Relaxed structures from a DFT study of Ga on C's site at the coherent twin boundary on (111) in C (Fd-3m)

They can include metastable forms and reference structures, such as a clean host or a free molecule. Learned potentials proposed many of the starting structures, and made any amorphous part.

A guest at one site (C431Ga, charge -1), relaxed in r2SCAN:
432
Lattice="7.5515 -4.3599 0 0 8.7197 0 0 0 37.0507" pbc="T T T"
C 3.77 -2.176 1.485
C 6.291 -2.18 1.492
C 0 0 1.501
C 2.519 0.002 1.492
C 5.035 0 1.495
C 1.261 2.18 1.492
C 3.783 2.183 1.485
C 6.294 2.177 1.492
C 0 4.352 1.485
C 2.517 4.36 1.495
C 5.033 4.362 1.492
C 1.258 6.537 1.492
C 5.021 -2.899 1.993
C 1.26 -0.728 2.012
C 3.774 -0.725 2.007
C 6.292 -0.73 2.007
C 0 1.454 2.012
C 2.531 1.461 1.993
C 5.037 1.454 2.007
C 1.26 3.63 2.007
C 3.778 3.635 2.007
C 6.292 3.632 2.012
C 0 5.797 1.993
C 2.515 5.813 2.007
C 5.015 -2.895 3.519
C 2.537 1.464 3.519
C 0 5.79 3.519
C 1.264 -0.73 3.555
C 3.775 -0.723 3.551
C 6.29 -0.73 3.551
C 0 1.459 3.555
C 5.039 1.452 3.551
C 1.262 3.63 3.551
C 3.777 3.637 3.551
C 6.288 3.63 3.555
C 2.514 5.811 3.551
C 6.25 -3.609 4.043
C 1.302 0.751 4.043
C 0 7.216 4.043
C 2.517 -1.454 4.069
C 5.026 -1.447 4.063
C 3.785 0.73 4.063
C 6.292 0.716 4.063
C 0 2.906 4.069
C 2.526 2.912 4.063
C 5.035 2.906 4.069
C 1.26 5.076 4.063
C 3.767 5.09 4.063
C 6.1 -3.522 5.536
C 1.452 0.838 5.536
C 0 7.043 5.536
C 2.514 -1.452 5.615
C 5.013 -1.424 5.621
C 3.812 0.731 5.621
C 6.279 0.693 5.621
C 0 2.902 5.615
C 2.539 2.935 5.621
C 5.038 2.908 5.615
C 1.273 5.053 5.621
C 3.74 5.09 5.621
C 3.764 -2.173 6.133
C 6.25 -2.151 6.119
Ga 0 0 6.129
C 2.564 0.022 6.119
C 5.035 0 6.129
C 6.289 2.128 6.119
C 1.302 2.209 6.119
C 3.788 2.186 6.133
C 0 4.346 6.133
C 2.517 4.36 6.129
C 4.988 4.382 6.119
C 1.263 6.487 6.119
C 3.77 -2.177 7.683
C 6.287 -2.182 7.686
C 2.519 0.006 7.686
C 5.035 0 7.682
C 1.265 2.177 7.686
C 3.782 2.183 7.683
C 6.298 2.175 7.686
C 0 4.352 7.683
C 2.517 4.36 7.682
C 5.033 4.366 7.686
C 1.254 6.535 7.686
C 0 0 7.907
C 5.031 -2.905 8.203
C 3.774 -0.723 8.202
C 6.291 -0.73 8.202
C 2.522 1.455 8.203
C 5.039 1.453 8.202
C 1.261 3.629 8.202
C 3.778 3.637 8.202
C 0 5.808 8.203
C 2.513 5.813 8.202
C 1.263 -0.73 8.255
C 0 1.458 8.255
C 6.289 3.63 8.255
C 5.035 -2.907 9.776
C 1.279 -0.739 9.809
C 3.778 -0.727 9.774
C 6.292 -0.725 9.774
C 0 1.476 9.809
C 2.517 1.452 9.776
C 5.033 1.451 9.774
C 1.26 3.635 9.774
C 3.774 3.633 9.774
C 6.273 3.621 9.809
C 0 5.814 9.776
C 2.519 5.811 9.774
C 3.777 -2.181 10.291
C 6.291 -2.174 10.305
C 0 0 10.314
C 2.524 -0.001 10.305
C 5.035 0 10.291
C 1.261 2.186 10.305
C 3.775 2.179 10.291
C 6.289 2.174 10.305
C 0 4.361 10.291
C 2.517 4.36 10.291
C 5.028 4.358 10.305
C 1.263 6.534 10.305
C 3.776 -2.18 11.834
C 6.289 -2.177 11.84
C 0 0 11.843
C 2.522 0.002 11.84
C 5.035 0 11.834
C 1.263 2.183 11.84
C 3.776 2.18 11.834
C 6.292 2.174 11.84
C 0 4.359 11.834
C 2.517 4.36 11.834
C 5.03 4.361 11.84
C 1.26 6.534 11.84
C 6.291 -3.632 12.352
C 2.518 -1.454 12.35
C 5.033 -1.452 12.351
C 1.261 0.728 12.352
C 3.778 0.727 12.351
C 6.293 0.724 12.351
C 0 2.907 12.35
C 2.519 2.907 12.351
C 5.034 2.906 12.35
C 1.259 5.084 12.351
C 3.774 5.087 12.351
C 0 7.264 12.352
C 6.292 -3.633 13.89
C 2.518 -1.454 13.89
C 5.033 -1.453 13.89
C 1.26 0.727 13.89
C 3.777 0.727 13.89
C 6.293 0.725 13.89
C 0 2.907 13.89
C 2.519 2.907 13.89
C 5.034 2.906 13.89
C 1.259 5.085 13.89
C 3.775 5.087 13.89
C 0 7.265 13.89
C 5.034 -2.906 14.403
C 1.259 -0.727 14.403
C 3.776 -0.727 14.403
C 6.293 -0.727 14.403
C 0 1.453 14.403
C 2.518 1.454 14.403
C 5.035 1.453 14.403
C 1.259 3.633 14.403
C 3.776 3.633 14.403
C 6.293 3.633 14.403
C 0 5.812 14.403
C 2.517 5.813 14.403
C 5.034 -2.907 15.942
C 1.259 -0.727 15.942
C 3.776 -0.727 15.942
C 6.293 -0.727 15.942
C 0 1.453 15.942
C 2.518 1.453 15.942
C 5.035 1.453 15.942
C 1.259 3.633 15.942
C 3.776 3.633 15.942
C 6.293 3.633 15.942
C 0 5.812 15.942
C 2.517 5.813 15.942
C 3.776 -2.18 16.455
C 6.293 -2.18 16.455
C 0 0 16.455
C 2.517 0 16.455
C 5.035 0 16.455
C 1.259 2.18 16.455
C 3.776 2.18 16.455
C 6.293 2.18 16.455
C 0 4.359 16.455
C 2.517 4.36 16.455
C 5.035 4.36 16.455
C 1.259 6.539 16.455
C 3.776 -2.18 17.994
C 6.293 -2.18 17.994
C 0 0 17.994
C 2.517 0 17.994
C 5.035 0 17.994
C 1.259 2.18 17.994
C 3.776 2.18 17.994
C 6.293 2.18 17.994
C 0 4.359 17.994
C 2.517 4.36 17.994
C 5.035 4.36 17.994
C 1.259 6.539 17.994
C 6.293 -3.634 18.507
C 2.517 -1.454 18.507
C 5.035 -1.454 18.507
C 1.259 0.726 18.507
C 3.776 0.726 18.507
C 6.293 0.726 18.507
C 0 2.906 18.507
C 2.517 2.906 18.507
C 5.035 2.906 18.507
C 1.259 5.086 18.507
C 3.776 5.086 18.507
C 0 7.266 18.507
C 6.293 -3.634 20.046
C 2.517 -1.454 20.046
C 5.035 -1.454 20.046
C 1.259 0.726 20.046
C 3.776 0.726 20.046
C 6.293 0.726 20.046
C 0 2.906 20.046
C 2.517 2.906 20.046
C 5.035 2.906 20.046
C 1.259 5.086 20.046
C 3.776 5.086 20.046
C 0 7.266 20.046
C 5.035 -2.907 20.559
C 1.259 -0.727 20.559
C 3.776 -0.727 20.559
C 6.293 -0.727 20.559
C 0 1.453 20.559
C 2.517 1.453 20.559
C 5.035 1.453 20.559
C 1.259 3.633 20.559
C 3.776 3.633 20.559
C 6.293 3.633 20.559
C 0 5.813 20.559
C 2.517 5.813 20.559
C 5.035 -2.907 22.098
C 1.259 -0.727 22.098
C 3.776 -0.727 22.098
C 6.293 -0.727 22.098
C 0 1.453 22.098
C 2.517 1.453 22.098
C 5.035 1.453 22.098
C 1.259 3.633 22.098
C 3.776 3.633 22.098
C 6.293 3.633 22.098
C 0 5.813 22.098
C 2.517 5.813 22.098
C 3.776 -2.18 22.611
C 6.293 -2.18 22.611
C 0 0 22.611
C 2.517 0 22.611
C 5.035 0 22.611
C 1.259 2.18 22.611
C 3.776 2.18 22.611
C 6.293 2.18 22.611
C 0 4.36 22.611
C 2.517 4.36 22.611
C 5.035 4.36 22.611
C 1.259 6.539 22.611
C 3.776 -2.18 24.15
C 6.293 -2.18 24.15
C 0 0 24.15
C 2.517 0 24.15
C 5.035 0 24.15
C 1.259 2.18 24.15
C 3.776 2.18 24.15
C 6.293 2.18 24.15
C 0 4.36 24.15
C 2.517 4.36 24.15
C 5.035 4.36 24.15
C 1.259 6.539 24.15
C 6.293 -3.634 24.663
C 2.517 -1.454 24.663
C 5.035 -1.454 24.663
C 1.259 0.726 24.663
C 3.776 0.726 24.663
C 6.293 0.726 24.663
C 0 2.906 24.663
C 2.517 2.906 24.663
C 5.035 2.906 24.663
C 1.259 5.086 24.663
C 3.776 5.086 24.663
C 0 7.266 24.663
C 6.293 -3.634 26.2
C 2.517 -1.454 26.2
C 5.035 -1.454 26.2
C 1.259 0.726 26.2
C 3.776 0.726 26.2
C 6.293 0.726 26.2
C 0 2.906 26.2
C 2.517 2.906 26.2
C 5.035 2.906 26.2
C 1.259 5.086 26.2
C 3.776 5.086 26.2
C 0 7.266 26.2
C 5.035 -2.907 26.717
C 1.259 -0.727 26.717
C 3.776 -0.727 26.717
C 6.293 -0.727 26.717
C 0 1.453 26.717
C 2.517 1.453 26.717
C 5.035 1.453 26.717
C 1.259 3.633 26.717
C 3.776 3.633 26.717
C 6.293 3.633 26.717
C 0 5.813 26.717
C 2.517 5.813 26.717
C 5.035 -2.907 28.28
C 1.259 -0.727 28.28
C 3.776 -0.727 28.28
C 6.293 -0.727 28.28
C 0 1.453 28.28
C 2.517 1.453 28.28
C 5.035 1.453 28.28
C 1.259 3.633 28.28
C 3.776 3.633 28.28
C 6.293 3.633 28.28
C 0 5.813 28.28
C 2.517 5.813 28.28
C 6.293 -3.634 28.797
C 2.517 -1.454 28.797
C 5.035 -1.454 28.797
C 1.259 0.726 28.797
C 3.776 0.726 28.797
C 6.293 0.726 28.797
C 0 2.906 28.797
C 2.517 2.906 28.797
C 5.035 2.906 28.797
C 1.259 5.086 28.797
C 3.776 5.086 28.797
C 0 7.266 28.797
C 6.293 -3.634 30.334
C 2.517 -1.454 30.334
C 5.035 -1.454 30.334
C 1.259 0.726 30.334
C 3.776 0.726 30.334
C 6.293 0.726 30.334
C 0 2.906 30.334
C 2.517 2.906 30.334
C 5.035 2.906 30.334
C 1.259 5.086 30.334
C 3.776 5.086 30.334
C 0 7.266 30.334
C 3.776 -2.18 30.848
C 6.293 -2.18 30.848
C 0 0 30.847
C 2.517 0 30.848
C 5.035 0 30.847
C 1.259 2.18 30.848
C 3.776 2.18 30.848
C 6.293 2.18 30.848
C 0 4.36 30.848
C 2.517 4.36 30.847
C 5.035 4.36 30.848
C 1.259 6.539 30.848
C 3.776 -2.18 32.386
C 6.293 -2.18 32.386
C 0 0 32.386
C 2.517 0 32.386
C 5.035 0 32.386
C 1.259 2.18 32.386
C 3.776 2.18 32.386
C 6.293 2.18 32.386
C 0 4.36 32.386
C 2.517 4.36 32.386
C 5.035 4.36 32.386
C 1.259 6.54 32.386
C 5.035 -2.907 32.9
C 1.259 -0.727 32.899
C 3.776 -0.727 32.899
C 6.293 -0.727 32.899
C 0 1.453 32.899
C 2.517 1.453 32.9
C 5.035 1.453 32.899
C 1.259 3.633 32.899
C 3.776 3.633 32.899
C 6.293 3.633 32.899
C 0 5.813 32.9
C 2.517 5.813 32.899
C 5.035 -2.907 34.439
C 1.258 -0.727 34.438
C 3.776 -0.727 34.438
C 6.293 -0.727 34.438
C 0 1.452 34.438
C 2.517 1.453 34.439
C 5.035 1.453 34.438
C 1.259 3.633 34.438
C 3.776 3.633 34.438
C 6.294 3.633 34.438
C 0 5.813 34.439
C 2.517 5.813 34.438
C 6.294 -3.634 34.952
C 2.516 -1.453 34.95
C 5.034 -1.453 34.951
C 1.259 0.726 34.952
C 3.776 0.726 34.951
C 6.293 0.726 34.951
C 0 2.905 34.95
C 2.518 2.906 34.951
C 5.036 2.907 34.95
C 1.259 5.086 34.951
C 3.776 5.086 34.951
C 0 7.266 34.952
C 6.293 -3.634 36.492
C 2.516 -1.453 36.488
C 5.034 -1.453 36.49
C 1.259 0.726 36.492
C 3.777 0.727 36.49
C 6.293 0.725 36.49
C 0 2.904 36.488
C 2.518 2.907 36.49
C 5.036 2.907 36.488
C 1.259 5.085 36.49
C 3.775 5.087 36.49
C 0 7.266 36.492
C 3.772 -2.178 37
C 6.293 -2.18 37.004
C 0 0 37.008
C 2.517 0 37.004
C 5.035 0 37.004
C 1.259 2.18 37.004
C 3.78 2.182 37
C 6.293 2.18 37.004
C 0 4.355 37
C 2.517 4.36 37.004
C 5.035 4.36 37.004
C 1.259 6.539 37.004

A guest at one site (C431Ga, charge -1), relaxed in r2SCAN:
432
Lattice="7.5515 -4.3599 0 0 8.7197 0 0 0 37.0507" pbc="T T T"
C 6.283 -2.175 1.479
C 2.522 -0.003 1.487
C 5.035 0 1.498
C 1.259 2.185 1.487
C 3.786 2.185 1.479
C 6.294 2.179 1.498
C -0.001 4.359 1.498
C 2.518 4.359 1.498
C 5.034 4.36 1.498
C 7.547 4.356 1.487
C 1.259 6.528 1.479
C 3.776 6.538 1.498
C 5.033 -2.906 2.01
C 7.528 -2.894 1.981
C 3.778 -0.728 2.012
C 6.292 -0.726 2.01
C 2.541 1.466 1.981
C 5.036 1.454 2.01
C 1.259 3.635 2.012
C 3.777 3.634 2.01
C 6.291 3.631 2.012
C 0 5.811 2.01
C 2.517 5.811 2.01
C 1.259 7.965 1.981
C 7.544 -2.902 3.504
C 2.525 1.457 3.504
C 1.259 7.983 3.505
C 3.78 -0.729 3.56
C 6.296 -0.728 3.56
C 5.033 1.45 3.56
C 7.551 1.456 3.56
C 1.259 3.637 3.56
C 3.773 3.632 3.56
C 6.289 3.63 3.56
C 2.519 5.815 3.56
C 5.036 5.81 3.56
C 1.259 0.726 3.835
C 2.523 -1.453 4.073
C 5.041 -1.457 4.077
C 3.778 0.72 4.073
C 6.293 0.726 4.075
C 0.004 2.911 4.073
C 2.513 2.911 4.073
C 5.029 2.903 4.077
C 7.546 2.907 4.073
C 1.259 5.093 4.077
C 3.776 5.086 4.075
C 6.291 5.08 4.073
C 5.046 -1.461 5.628
C 7.548 -1.402 5.641
Ga 1.259 0.726 5.618
C 3.823 0.704 5.641
C 6.293 0.726 5.63
C 5.023 2.899 5.628
C 7.509 2.877 5.641
C 2.521 2.958 5.641
C 1.259 5.1 5.628
C 3.776 5.086 5.63
C 6.246 5.064 5.641
C 2.56 7.237 5.641
C 6.296 -2.182 6.146
C 5.071 -0.005 6.139
C 7.537 0.033 6.139
C 3.773 2.178 6.146
C 6.271 2.15 6.139
C 2.532 4.393 6.139
C 4.998 4.355 6.139
C 1.259 6.543 6.146
C 3.798 6.51 6.139
C 2.709 -0.111 6.221
C 1.259 2.4 6.221
C 7.361 4.249 6.221
C 6.293 -2.18 7.69
C 2.56 -0.025 7.713
C 5.044 -0.005 7.696
C 7.55 0.01 7.696
C 1.259 2.228 7.713
C 3.776 2.179 7.69
C 6.285 2.173 7.696
C 7.509 4.335 7.713
C 2.519 4.37 7.696
C 5.025 4.355 7.696
C 1.259 6.539 7.69
C 3.784 6.533 7.696
C 7.547 -2.904 8.206
C 3.796 -0.739 8.243
C 6.298 -0.725 8.211
C 5.034 1.448 8.211
C 2.522 1.455 8.206
C 7.547 1.456 8.211
C 3.771 3.635 8.211
C 6.273 3.621 8.243
C 1.259 3.656 8.243
C 2.522 5.815 8.211
C 5.035 5.808 8.211
C 1.259 7.987 8.206
C 7.55 -2.906 9.773
C 3.789 -0.735 9.791
C 6.297 -0.727 9.779
C 5.033 1.45 9.779
C 2.519 1.454 9.773
C 7.55 1.456 9.779
C 1.259 3.648 9.791
C 3.772 3.633 9.779
C 6.28 3.625 9.791
C 2.519 5.816 9.779
C 5.036 5.809 9.779
C 1.259 7.991 9.773
C 6.294 -2.181 10.294
C 2.52 -0.002 10.293
C 5.039 -0.002 10.301
C 1.259 2.182 10.293
C 3.775 2.179 10.294
C 6.29 2.176 10.301
C -0.001 4.364 10.301
C 2.518 4.364 10.301
C 5.03 4.358 10.301
C 7.549 4.358 10.293
C 1.259 6.541 10.294
C 3.78 6.536 10.301
C 6.294 -2.181 11.833
C 0 -0.001 11.832
C 2.517 -0.001 11.832
C 5.037 0 11.837
C 7.55 0.002 11.837
C 1.259 2.179 11.832
C 3.776 2.179 11.833
C 6.292 2.177 11.837
C 2.519 4.361 11.837
C 5.032 4.36 11.837
C 1.259 6.54 11.833
C 3.777 6.537 11.837
C 6.293 -3.634 12.347
C 2.518 -1.454 12.347
C 5.035 -1.454 12.349
C 1.259 0.726 12.346
C 3.776 0.726 12.347
C 0 2.906 12.347
C 2.517 2.906 12.347
C 5.034 2.906 12.349
C 1.259 5.087 12.349
C 0 7.266 12.347
C 6.293 0.726 12.353
C 3.776 5.086 12.353
C 6.293 -3.634 13.887
C 2.517 -1.454 13.887
C 5.035 -1.454 13.888
C 1.259 0.726 13.886
C 3.776 0.726 13.887
C 6.293 0.726 13.889
C 0 2.906 13.887
C 2.517 2.906 13.887
C 5.034 2.906 13.888
C 1.259 5.087 13.888
C 3.776 5.086 13.889
C 0 7.266 13.887
C 5.035 -2.907 14.401
C 1.259 -0.727 14.4
C 3.776 -0.727 14.4
C 6.293 -0.727 14.401
C 0 1.453 14.4
C 2.517 1.453 14.4
C 5.034 1.453 14.401
C 1.259 3.633 14.4
C 3.776 3.632 14.401
C 6.293 3.633 14.4
C 0 5.813 14.401
C 2.517 5.813 14.401
C 5.035 -2.907 15.94
C 1.259 -0.727 15.939
C 3.776 -0.727 15.939
C 6.293 -0.727 15.94
C 0 1.453 15.939
C 2.517 1.453 15.939
C 5.034 1.453 15.94
C 1.259 3.633 15.939
C 3.776 3.632 15.94
C 6.293 3.633 15.939
C 0 5.813 15.94
C 2.517 5.813 15.94
C 3.776 -2.18 16.453
C 6.293 -2.181 16.453
C 0 -0.001 16.452
C 2.517 -0.001 16.452
C 5.035 -0.001 16.453
C 1.259 2.179 16.452
C 3.776 2.179 16.453
C 6.293 2.179 16.453
C 0 4.359 16.453
C 2.517 4.359 16.453
C 5.035 4.359 16.453
C 1.259 6.539 16.453
C 3.776 -2.18 17.991
C 6.293 -2.181 17.992
C 0 -0.001 17.991
C 2.517 -0.001 17.991
C 5.035 -0.001 17.991
C 1.259 2.179 17.991
C 3.776 2.179 17.992
C 6.293 2.179 17.991
C 0 4.359 17.991
C 2.517 4.359 17.991
C 5.035 4.359 17.991
C 1.259 6.539 17.992
C 6.293 -3.634 18.505
C 2.517 -1.454 18.505
C 5.035 -1.454 18.505
C 1.259 0.726 18.504
C 3.776 0.726 18.505
C 6.293 0.726 18.505
C 0 2.906 18.505
C 2.517 2.906 18.505
C 5.035 2.906 18.505
C 1.259 5.086 18.505
C 3.776 5.086 18.505
C 0 7.266 18.505
C 6.293 -3.634 20.043
C 2.517 -1.454 20.043
C 5.035 -1.454 20.043
C 1.259 0.726 20.043
C 3.776 0.726 20.043
C 6.293 0.726 20.043
C 0 2.906 20.043
C 2.517 2.906 20.043
C 5.035 2.906 20.043
C 1.259 5.086 20.043
C 3.776 5.086 20.043
C 0 7.266 20.043
C 5.035 -2.907 20.557
C 1.259 -0.727 20.557
C 3.776 -0.727 20.557
C 6.293 -0.727 20.557
C 0 1.453 20.557
C 2.517 1.453 20.557
C 5.035 1.453 20.557
C 1.259 3.633 20.557
C 3.776 3.633 20.557
C 6.293 3.633 20.557
C 0 5.813 20.557
C 2.517 5.813 20.557
C 5.035 -2.907 22.095
C 1.259 -0.727 22.095
C 3.776 -0.727 22.096
C 6.293 -0.727 22.095
C 0 1.453 22.095
C 2.517 1.453 22.095
C 5.035 1.453 22.095
C 1.259 3.633 22.096
C 3.776 3.633 22.095
C 6.293 3.633 22.096
C 0 5.813 22.095
C 2.517 5.813 22.095
C 3.776 -2.18 22.609
C 6.293 -2.18 22.609
C 0 -0.001 22.609
C 2.517 -0.001 22.609
C 5.035 -0.001 22.609
C 1.259 2.179 22.609
C 3.776 2.179 22.609
C 6.293 2.179 22.609
C 0 4.359 22.609
C 2.517 4.359 22.609
C 5.035 4.359 22.609
C 1.259 6.539 22.609
C 3.776 -2.18 24.147
C 6.293 -2.18 24.147
C 0 -0.001 24.147
C 2.517 -0.001 24.147
C 5.035 -0.001 24.147
C 1.259 2.179 24.147
C 3.776 2.179 24.147
C 6.293 2.179 24.147
C 0 4.359 24.147
C 2.517 4.359 24.147
C 5.035 4.359 24.147
C 1.259 6.539 24.147
C 6.293 -3.634 24.661
C 2.517 -1.454 24.661
C 5.035 -1.454 24.661
C 1.259 0.726 24.661
C 3.776 0.726 24.661
C 6.293 0.726 24.661
C 0 2.906 24.661
C 2.517 2.906 24.661
C 5.035 2.906 24.661
C 1.259 5.086 24.661
C 3.776 5.086 24.661
C 0 7.266 24.661
C 6.293 -3.634 26.198
C 2.517 -1.454 26.198
C 5.035 -1.454 26.198
C 1.259 0.726 26.198
C 3.776 0.726 26.198
C 6.293 0.726 26.198
C 0 2.906 26.198
C 2.517 2.906 26.198
C 5.035 2.906 26.198
C 1.259 5.086 26.198
C 3.776 5.086 26.198
C 0 7.266 26.198
C 5.035 -2.907 26.715
C 1.259 -0.727 26.715
C 3.776 -0.727 26.715
C 6.293 -0.727 26.715
C 0 1.453 26.715
C 2.517 1.453 26.715
C 5.035 1.453 26.715
C 1.259 3.633 26.715
C 3.776 3.633 26.715
C 6.293 3.633 26.715
C 0 5.813 26.715
C 2.517 5.813 26.715
C 5.035 -2.907 28.278
C 1.259 -0.727 28.278
C 3.776 -0.727 28.278
C 6.293 -0.727 28.278
C 0 1.453 28.278
C 2.517 1.453 28.278
C 5.035 1.453 28.278
C 1.259 3.633 28.278
C 3.776 3.633 28.278
C 6.293 3.633 28.278
C 0 5.813 28.278
C 2.517 5.813 28.278
C 6.293 -3.634 28.795
C 2.517 -1.454 28.795
C 5.035 -1.454 28.795
C 1.259 0.726 28.795
C 3.776 0.726 28.795
C 6.293 0.726 28.795
C 0 2.906 28.795
C 2.517 2.906 28.795
C 5.035 2.906 28.795
C 1.259 5.086 28.795
C 3.776 5.086 28.795
C 0 7.266 28.795
C 6.293 -3.634 30.332
C 2.517 -1.454 30.332
C 5.035 -1.454 30.332
C 1.259 0.726 30.332
C 3.776 0.726 30.332
C 6.293 0.726 30.332
C 0 2.906 30.332
C 2.517 2.906 30.332
C 5.035 2.906 30.332
C 1.259 5.086 30.332
C 3.776 5.086 30.332
C 0 7.266 30.332
C 3.776 -2.18 30.846
C 6.293 -2.18 30.846
C 0 0 30.846
C 2.517 0 30.846
C 5.035 0 30.846
C 1.259 2.179 30.846
C 3.776 2.179 30.846
C 6.293 2.179 30.846
C 0 4.359 30.846
C 2.517 4.359 30.846
C 5.035 4.359 30.846
C 1.259 6.539 30.846
C 3.776 -2.18 32.384
C 6.293 -2.18 32.385
C 0 0 32.384
C 2.517 0 32.384
C 5.034 0 32.384
C 1.259 2.179 32.384
C 3.776 2.179 32.385
C 6.293 2.179 32.384
C 0 4.359 32.384
C 2.517 4.359 32.384
C 5.035 4.359 32.384
C 1.259 6.539 32.385
C 5.034 -2.907 32.898
C 1.259 -0.727 32.898
C 3.776 -0.727 32.897
C 6.293 -0.727 32.898
C 0 1.453 32.898
C 2.517 1.453 32.898
C 5.035 1.453 32.898
C 1.259 3.632 32.897
C 3.776 3.633 32.898
C 6.294 3.633 32.897
C 0 5.812 32.898
C 2.517 5.812 32.898
C 5.034 -2.907 34.437
C 1.259 -0.727 34.438
C 3.775 -0.727 34.435
C 6.292 -0.727 34.437
C 0 1.453 34.438
C 2.518 1.453 34.438
C 5.035 1.453 34.437
C 1.259 3.632 34.435
C 3.777 3.633 34.437
C 6.294 3.633 34.435
C 0 5.812 34.437
C 2.517 5.812 34.437
C 6.292 -3.634 34.95
C 5.032 -1.453 34.949
C 3.777 0.726 34.95
C 0 2.907 34.95
C 2.518 2.907 34.95
C 5.037 2.907 34.949
C 1.259 5.083 34.949
C 0 7.265 34.95
C 2.518 7.265 34.95
C 1.259 0.726 34.951
C 6.293 0.726 34.951
C 3.776 5.086 34.951
C 6.291 -3.633 36.488
C 5.032 -1.452 36.487
C 7.55 -1.452 36.488
C 1.259 0.726 36.491
C 3.778 0.727 36.488
C 6.293 0.726 36.492
C 2.519 2.907 36.488
C 5.038 2.908 36.487
C 1.259 5.082 36.487
C 3.776 5.086 36.492
C 0 7.264 36.488
C 2.518 7.264 36.488
C 6.286 -2.176 36.996
C 2.52 -0.002 37.001
C 5.034 0 37.005
C 1.259 2.182 37.001
C 3.783 2.184 36.996
C 6.294 2.179 37.005
C 0 4.359 37.005
C 2.518 4.359 37.005
C 5.035 4.36 37.005
C 7.549 4.358 37.001
C 1.259 6.531 36.996
C 3.775 6.539 37.005
